Relaxed structures: P63/mmc Mg(10-10) on C2/m TaAs2(10-1)

9 cells of Mg(10-10) on 5 of TaAs2(10-1), with [1-210] along [111]; the film is strained by +0.9% and −0.9% in the plane and +0.2% along its normal. The learned potential PET-MAD placed the film on the substrate, for up to three pairs of terminations. DFT then relaxed up to 6 Å on each side of the interface, with the rest of the substrate held and the rest of the film rigid, and the same atoms of each slab alone.

The interface (As80Mg90Ta40), relaxed in r2SCAN+rVV10:
210
Lattice="3.4061 8.6994 0 -13.6245 8.6994 0 0 0 40.32" pbc="T T F"
As -10.219 8.261 6.82
As -6.813 8.261 6.82
As -3.407 8.261 6.82
As -0.001 8.261 6.82
As -10.219 16.96 6.82
As -3.41 3.187 7.291
As -0.004 3.187 7.291
As -10.222 11.886 7.291
As -6.816 11.886 7.291
As -3.41 11.886 7.291
Ta -1.71 1.33 7.992
Ta -11.928 10.029 7.992
Ta -8.522 10.029 7.992
Ta -5.116 10.029 7.992
Ta -1.71 10.029 7.992
Ta -8.519 7.108 8.536
Ta -5.113 7.108 8.536
Ta -1.707 7.108 8.536
Ta 1.7 7.108 8.536
Ta -8.519 15.807 8.536
As -6.811 5.057 8.858
As -3.405 5.057 8.858
As 0.001 5.057 8.858
As -10.217 13.756 8.858
As -6.811 13.756 8.858
As -0.004 0.095 9.723
As -10.223 8.794 9.723
As -6.817 8.794 9.723
As -3.41 8.794 9.723
As -0.004 8.794 9.723
As -1.704 2.545 10.351
As -11.923 11.244 10.351
As -8.517 11.244 10.351
As -5.111 11.244 10.351
As -1.704 11.244 10.351
As -8.518 6.249 11.019
As -5.112 6.249 11.019
As -1.706 6.249 11.019
As 1.7 6.249 11.019
As -8.518 14.949 11.019
Ta -3.409 4.282 11.51
Ta -0.002 4.282 11.51
Ta -10.221 12.982 11.51
Ta -6.815 12.982 11.51
Ta -3.409 12.982 11.51
Ta 0 1.329 12.096
Ta -10.218 10.028 12.096
Ta -6.812 10.028 12.096
Ta -3.406 10.028 12.096
Ta 0 10.028 12.096
As -11.921 8.058 12.629
As -8.515 8.058 12.629
As -5.109 8.058 12.629
As -1.703 8.058 12.629
As 1.703 8.058 12.629
As -1.703 3.064 13.274
As -11.921 11.764 13.274
As -8.515 11.764 13.274
As -5.109 11.764 13.274
As -1.703 11.764 13.274
As -6.812 5.495 13.985
As -3.406 5.495 13.985
As 0 5.495 13.985
As -10.218 14.194 13.985
As -6.812 14.194 13.985
As 0 0.502 14.63
As -10.218 9.201 14.63
As -6.812 9.201 14.63
As -3.406 9.201 14.63
As 0 9.201 14.63
Ta -8.515 7.231 15.163
Ta -5.109 7.231 15.163
Ta -1.703 7.231 15.163
Ta 1.703 7.231 15.163
Ta -8.515 15.93 15.163
Ta -5.11 4.276 15.745
Ta -1.703 4.282 15.742
Ta -11.918 12.981 15.741
Ta -8.515 12.977 15.726
Ta -5.107 12.977 15.748
As -3.412 2.317 16.242
As 0.001 2.325 16.232
As -10.223 11.017 16.247
As -6.807 11.021 16.221
As -3.416 11.019 16.246
As -6.816 6.01 16.914
As -3.409 6.031 16.906
As -0.001 6.017 16.909
As -10.218 14.72 16.889
As -6.809 14.71 16.901
As -8.509 8.44 17.565
As -5.116 8.448 17.556
As -11.908 8.457 17.552
As -1.706 8.467 17.579
As 1.702 8.455 17.551
As -5.093 3.47 18.339
As -1.707 3.477 18.346
As -8.505 12.15 18.296
As -11.904 12.182 18.358
As -5.112 12.178 18.388
Ta 0.019 1.483 18.699
Ta -10.224 10.173 18.738
Ta -6.835 10.171 18.68
Ta -3.409 10.184 18.72
Ta 0.007 10.174 18.725
Ta -10.188 7.25 19.305
Ta -6.829 7.231 19.327
Ta -3.408 7.283 19.332
Ta -0.008 7.268 19.32
Ta -10.201 15.94 19.284
As -5.059 5.385 19.928
As -8.507 14.083 19.866
As -1.748 5.4 19.97
As 1.733 5.437 20.035
As -5.156 14.054 20.148
As -11.947 8.944 20.442
As 1.768 8.966 20.398
As -5.176 9.109 20.358
As -8.466 9.029 20.482
As -1.689 9.089 20.522
Mg -12.032 11.61 21.107
Mg -1.55 2.771 21.208
Mg -8.832 11.857 21.282
Mg -6.548 4.456 21.795
Mg -0.134 5.38 21.987
Mg -5.26 7.22 22.072
Mg -3.811 10.288 22.101
Mg -7.935 15.288 22.08
Mg -3.397 4.921 22.24
Mg 0.498 8.201 22.375
Mg -10.281 9.442 22.354
Mg -8.309 6.993 22.472
Mg -6.037 12.69 22.525
Mg -10.765 14.437 22.547
Mg -0.913 10.837 22.633
Mg -2.332 7.645 22.722
Mg -13.473 8.894 22.652
Mg -6.947 9.823 22.657
Mg -0.797 3.75 24.372
Mg -8.35 13.541 24.505
Mg -5.699 5.798 24.563
Mg -4.57 8.73 24.646
Mg -3.431 11.689 24.586
Mg 0.362 6.646 24.698
Mg -10.586 7.739 24.702
Mg 1.448 9.714 24.682
Mg -9.381 10.749 24.655
Mg -1.535 9.183 25.329
Mg -12.463 10.159 25.346
Mg -5.326 14.068 25.339
Mg -3.813 3.416 25.434
Mg -2.661 6.233 25.402
Mg -7.571 8.261 25.375
Mg -6.414 11.183 25.436
Mg -11.374 13.028 25.379
Mg -10.23 15.95 25.36
Mg -1.343 2.433 27.276
Mg -6.263 4.366 27.276
Mg -0.208 5.333 27.276
Mg -5.128 7.266 27.276
Mg 0.928 8.232 27.276
Mg -10.048 9.199 27.276
Mg -3.992 10.166 27.276
Mg -8.912 12.099 27.276
Mg -7.777 14.999 27.276
Mg -3.235 4.849 28.185
Mg -8.155 6.783 28.185
Mg -2.1 7.749 28.185
Mg -13.075 8.716 28.185
Mg -7.02 9.682 28.185
Mg -0.965 10.649 28.185
Mg -11.94 11.616 28.185
Mg -5.885 12.582 28.185
Mg -10.805 14.515 28.185
Mg -0.773 3.882 30.037
Mg -5.693 5.816 30.037
Mg 0.362 6.782 30.037
Mg -10.613 7.749 30.037
Mg -4.558 8.715 30.037
Mg 1.497 9.682 30.037
Mg -9.478 10.649 30.037
Mg -3.422 11.615 30.037
Mg -8.342 13.548 30.037
Mg -3.801 3.397 30.894
Mg -2.666 6.297 30.894
Mg -7.585 8.23 30.894
Mg -1.53 9.197 30.894
Mg -12.505 10.164 30.894
Mg -6.45 11.13 30.894
Mg -11.37 13.063 30.894
Mg -5.315 14.03 30.894
Mg -10.235 15.963 30.894
Mg -1.339 2.428 32.823
Mg -6.259 4.361 32.823
Mg -0.204 5.327 32.823
Mg -5.124 7.261 32.823
Mg 0.932 8.227 32.823
Mg -10.044 9.194 32.823
Mg -3.988 10.16 32.823
Mg -8.908 12.094 32.823
Mg -7.773 14.993 32.823
Mg -3.23 4.843 33.586
Mg -8.15 6.777 33.586
Mg -2.095 7.743 33.586
Mg -13.07 8.71 33.586
Mg -7.015 9.676 33.586
Mg -0.959 10.643 33.586
Mg -11.935 11.61 33.586
Mg -5.88 12.576 33.586
Mg -10.799 14.509 33.586

The strained slab of P63/mmc Mg(10-10) alone (Mg90), relaxed in r2SCAN+rVV10:
90
Lattice="3.4061 8.6994 0 -13.6245 8.6994 0 0 0 25.6" pbc="T T F"
Mg -1.349 2.438 6.945
Mg -6.269 4.371 6.945
Mg -0.214 5.337 6.945
Mg -5.134 7.271 6.945
Mg 0.921 8.237 6.945
Mg -10.054 9.204 6.945
Mg -3.998 10.17 6.945
Mg -8.918 12.104 6.945
Mg -7.783 15.003 6.945
Mg -3.243 4.855 7.708
Mg -8.162 6.788 7.708
Mg -2.107 7.755 7.708
Mg -13.082 8.721 7.708
Mg -7.027 9.688 7.708
Mg -0.972 10.655 7.708
Mg -11.947 11.621 7.708
Mg -5.892 12.588 7.708
Mg -10.812 14.521 7.708
Mg -0.784 3.891 9.636
Mg -5.704 5.824 9.636
Mg 0.351 6.791 9.636
Mg -10.624 7.757 9.636
Mg -4.569 8.724 9.636
Mg 1.486 9.691 9.636
Mg -9.489 10.657 9.636
Mg -3.434 11.624 9.636
Mg -8.354 13.557 9.636
Mg -3.813 3.409 10.494
Mg -2.678 6.309 10.494
Mg -7.598 8.242 10.494
Mg -1.543 9.209 10.494
Mg -12.518 10.175 10.494
Mg -6.462 11.142 10.494
Mg -11.382 13.075 10.494
Mg -5.327 14.042 10.494
Mg -10.247 15.975 10.494
Mg -1.356 2.441 12.345
Mg -6.276 4.374 12.345
Mg -0.221 5.341 12.345
Mg -5.14 7.274 12.345
Mg 0.915 8.241 12.345
Mg -10.06 9.207 12.345
Mg -4.005 10.174 12.345
Mg -8.925 12.107 12.345
Mg -7.79 15.007 12.345
Mg -3.248 4.857 13.254
Mg -8.168 6.791 13.254
Mg -2.113 7.757 13.254
Mg -13.088 8.724 13.254
Mg -7.033 9.691 13.254
Mg -0.977 10.657 13.254
Mg -11.953 11.624 13.254
Mg -5.897 12.59 13.254
Mg -10.817 14.524 13.254
Mg -0.786 3.891 15.106
Mg -5.706 5.824 15.106
Mg 0.35 6.79 15.106
Mg -10.626 7.757 15.106
Mg -4.57 8.724 15.106
Mg 1.485 9.69 15.106
Mg -9.49 10.657 15.106
Mg -3.435 11.623 15.106
Mg -8.355 13.557 15.106
Mg -3.814 3.406 15.963
Mg -2.678 6.306 15.963
Mg -7.598 8.239 15.963
Mg -1.543 9.205 15.963
Mg -12.518 10.172 15.963
Mg -6.463 11.139 15.963
Mg -11.383 13.072 15.963
Mg -5.327 14.038 15.963
Mg -10.247 15.972 15.963
Mg -1.352 2.436 17.892
Mg -6.272 4.369 17.892
Mg -0.216 5.336 17.892
Mg -5.136 7.269 17.892
Mg 0.919 8.235 17.892
Mg -10.056 9.202 17.892
Mg -4.001 10.169 17.892
Mg -8.921 12.102 17.892
Mg -7.786 15.002 17.892
Mg -3.243 4.852 18.655
Mg -8.163 6.785 18.655
Mg -2.108 7.752 18.655
Mg -13.083 8.718 18.655
Mg -7.028 9.685 18.655
Mg -0.972 10.651 18.655
Mg -11.947 11.618 18.655
Mg -5.892 12.584 18.655
Mg -10.812 14.518 18.655
